Relaxed surfaces of TeSe3Mg4 (Pmn21)

Miller indices refer to the conventional cell with roughly a = 8.6 Å, b = 7.4 Å, c = 7.0 Å. A slab's termination, or an adsorbate's site, needn't be the most stable one. Unless it was free, the lattice is the bulk crystal's, which may come from another functional.

A (010) slab (16 Mg, 12 Se and 4 Te atoms), relaxed in r2SCAN+rVV10:
32
Lattice="6.9459 0 0 0 8.5908 0 0 0 26.801" pbc="T T F"
Te 0.136 0 6.853
Se 0.067 4.295 7.155
Mg 4.554 0 7.693
Mg 4.674 4.295 7.888
Mg 0.807 2.209 8.368
Mg 0.807 6.382 8.368
Se 3.448 2.145 8.504
Se 3.448 6.445 8.504
Se 6.893 2.142 10.845
Se 6.893 6.449 10.845
Mg 4.322 2.042 10.941
Mg 4.322 6.549 10.941
Mg 0.828 0 11.963
Mg 0.594 4.295 12.124
Se 3.399 0 12.168
Te 3.39 4.295 12.218
Te 6.863 0 14.583
Se 6.872 4.295 14.633
Mg 4.067 0 14.677
Mg 4.301 4.295 14.838
Mg 0.849 2.254 15.86
Mg 0.849 6.337 15.86
Se 3.42 2.154 15.956
Se 3.42 6.437 15.956
Se 6.921 2.15 18.297
Se 6.921 6.441 18.297
Mg 4.28 2.086 18.433
Mg 4.28 6.504 18.433
Mg 1.201 0 18.913
Mg 1.081 4.295 19.108
Se 3.539 0 19.646
Te 3.609 4.295 19.948

A (010) slab (16 Mg, 12 Se and 4 Te atoms), relaxed in r2SCAN+rVV10:
32
Lattice="6.9459 0 0 0 8.5908 0 0 0 26.8353" pbc="T T F"
Se 0.107 2.155 7.037
Se 0.107 6.436 7.037
Mg 4.729 2.034 7.762
Mg 4.729 6.557 7.762
Mg 0.831 0 8.171
Mg 0.596 4.295 8.343
Se 3.43 0 8.482
Te 3.418 4.295 8.503
Te 6.878 0 10.854
Se 6.892 4.295 10.915
Mg 4.088 0 10.998
Mg 4.327 4.295 11.147
Se 3.402 2.149 12.235
Mg 0.82 2.252 12.185
Mg 0.82 6.339 12.185
Se 3.402 6.442 12.235
Se 6.875 2.146 14.6
Se 6.875 6.445 14.6
Mg 4.293 2.043 14.65
Mg 4.293 6.548 14.65
Mg 0.854 0 15.689
Mg 0.615 4.295 15.837
Se 3.419 0 15.92
Te 3.405 4.295 15.982
Te 6.891 0 18.332
Se 6.903 4.295 18.353
Mg 4.069 0 18.493
Mg 4.304 4.295 18.664
Mg 1.256 2.262 19.073
Mg 1.256 6.329 19.073
Se 3.58 2.14 19.798
Se 3.58 6.45 19.798

A (100) slab (16 Mg, 12 Se and 4 Te atoms), relaxed in r2SCAN+rVV10 with the first 16 atoms held:
32
Lattice="6.9459 0 0 0 7.4351 0 0 0 29.4548" pbc="T T F"
Mg 0.915 2.54 11.455
Se 0.015 4.944 11.545
Se 3.488 2.491 11.568
Mg 4.388 4.895 11.657
Te 0.001 1.215 13.704
Mg 4.156 1.195 13.704
Mg 0.908 6.033 13.704
Se 3.481 6.139 13.704
Se 3.488 2.491 15.84
Mg 4.388 4.895 15.751
Se 0.015 4.944 15.863
Mg 0.915 2.54 15.953
Se 0.008 1.296 17.999
Mg 4.381 1.402 17.999
Mg 0.683 6.241 17.999
Te 3.474 6.22 17.999
Se 3.562 2.389 7.165
Se 0.105 5.075 7.173
Mg 4.662 4.567 7.589
Mg 1.195 2.907 7.732
Se 0.023 1.334 9.367
Mg 4.371 1.415 9.367
Mg 0.657 6.246 9.365
Te 3.471 6.225 9.411
Mg 0.858 2.507 20.147
Se 3.466 2.476 20.14
Se 6.938 4.957 20.121
Mg 4.346 4.896 20.323
Mg 4.481 0.839 21.817
Mg 1.149 6.458 21.823
Se 3.529 6.051 22.417
Te 0.079 1.403 22.558

A (110) slab (16 Mg, 12 Se and 4 Te atoms), relaxed in r2SCAN+rVV10:
32
Lattice="6.9459 0 0 0 11.3615 0 0 0 24.5909" pbc="T T F"
Te 3.519 2.577 6.844
Se 0.022 11.235 7.542
Mg 1.018 2.149 7.767
Mg 4.585 0.399 8.02
Se 3.496 6.549 8.388
Mg 4.254 4.195 8.974
Se 6.889 4.063 9.11
Mg 1.148 6.29 9.065
Mg 0.831 10.421 9.789
Se 3.419 10.52 9.91
Mg 4.296 8.092 10.206
Se 6.884 8.069 10.391
Se 3.404 3.231 11.289
Mg 0.815 3.339 11.447
Te 6.874 0.749 11.84
Mg 4.068 0.77 11.81
Mg 0.595 7.343 12.781
Te 3.401 7.364 12.751
Mg 4.288 4.774 13.144
Se 6.877 4.882 13.302
Se 3.411 0.045 14.2
Mg 0.823 0.022 14.385
Se 6.892 8.955 14.68
Mg 4.303 9.054 14.802
Mg 4.621 1.823 15.526
Se 3.416 4.05 15.481
Mg 0.781 3.919 15.617
Se 0.023 1.564 16.203
Mg 1.112 7.715 16.571
Mg 4.491 5.964 16.823
Se 3.495 8.24 17.049
Te 0.046 5.536 17.747

A (120) slab (24 Mg, 18 Se and 6 Te atoms), relaxed in r2SCAN+rVV10:
48
Lattice="6.9459 0 0 0 18.7214 0 0 0 23.8815" pbc="T T F"
Se 0.02 1.449 7.103
Se 3.488 4.033 7.305
Mg 4.589 1.829 7.708
Mg 1.12 3.526 7.879
Se -0.001 8.813 7.852
Te 3.493 11.639 8.028
Te 0.041 16.079 8.411
Mg 4.565 9.193 8.462
Mg 0.96 10.952 8.707
Mg 0.757 18.683 9.03
Se 3.408 0 9.082
Mg 4.471 16.412 9.284
Mg 4.293 5.052 9.478
Se 6.883 4.931 9.644
Mg 0.81 7.362 9.761
Se 3.403 7.448 9.905
Se 6.884 12.337 10.595
Mg 4.272 12.388 10.576
Mg 0.823 14.782 10.686
Se 3.416 14.81 10.943
Mg 4.291 0.893 11.339
Se 6.886 0.934 11.344
Te 3.398 3.501 11.641
Mg 0.584 3.442 11.658
Te 6.871 8.326 12.241
Mg 4.057 8.384 12.224
Mg 0.818 10.934 12.543
Se 3.413 10.893 12.538
Se 6.889 15.737 12.939
Mg 4.296 15.766 13.195
Mg 0.799 18.159 13.305
Se 3.411 18.211 13.286
Se 6.876 4.378 13.976
Mg 4.283 4.465 14.12
Se 3.41 6.896 14.237
Mg 0.82 6.774 14.404
Mg 0.998 14.135 14.598
Se 6.881 11.827 14.8
Mg 4.23 11.864 14.852
Mg 4.433 0.874 15.174
Mg 1.093 2.634 15.419
Te 3.514 14.469 15.47
Te 0.02 0.188 15.853
Se 3.472 3.013 16.03
Mg 4.593 8.301 16.003
Mg 1.116 9.997 16.173
Se 0.015 7.794 16.577
Se 3.493 10.377 16.779
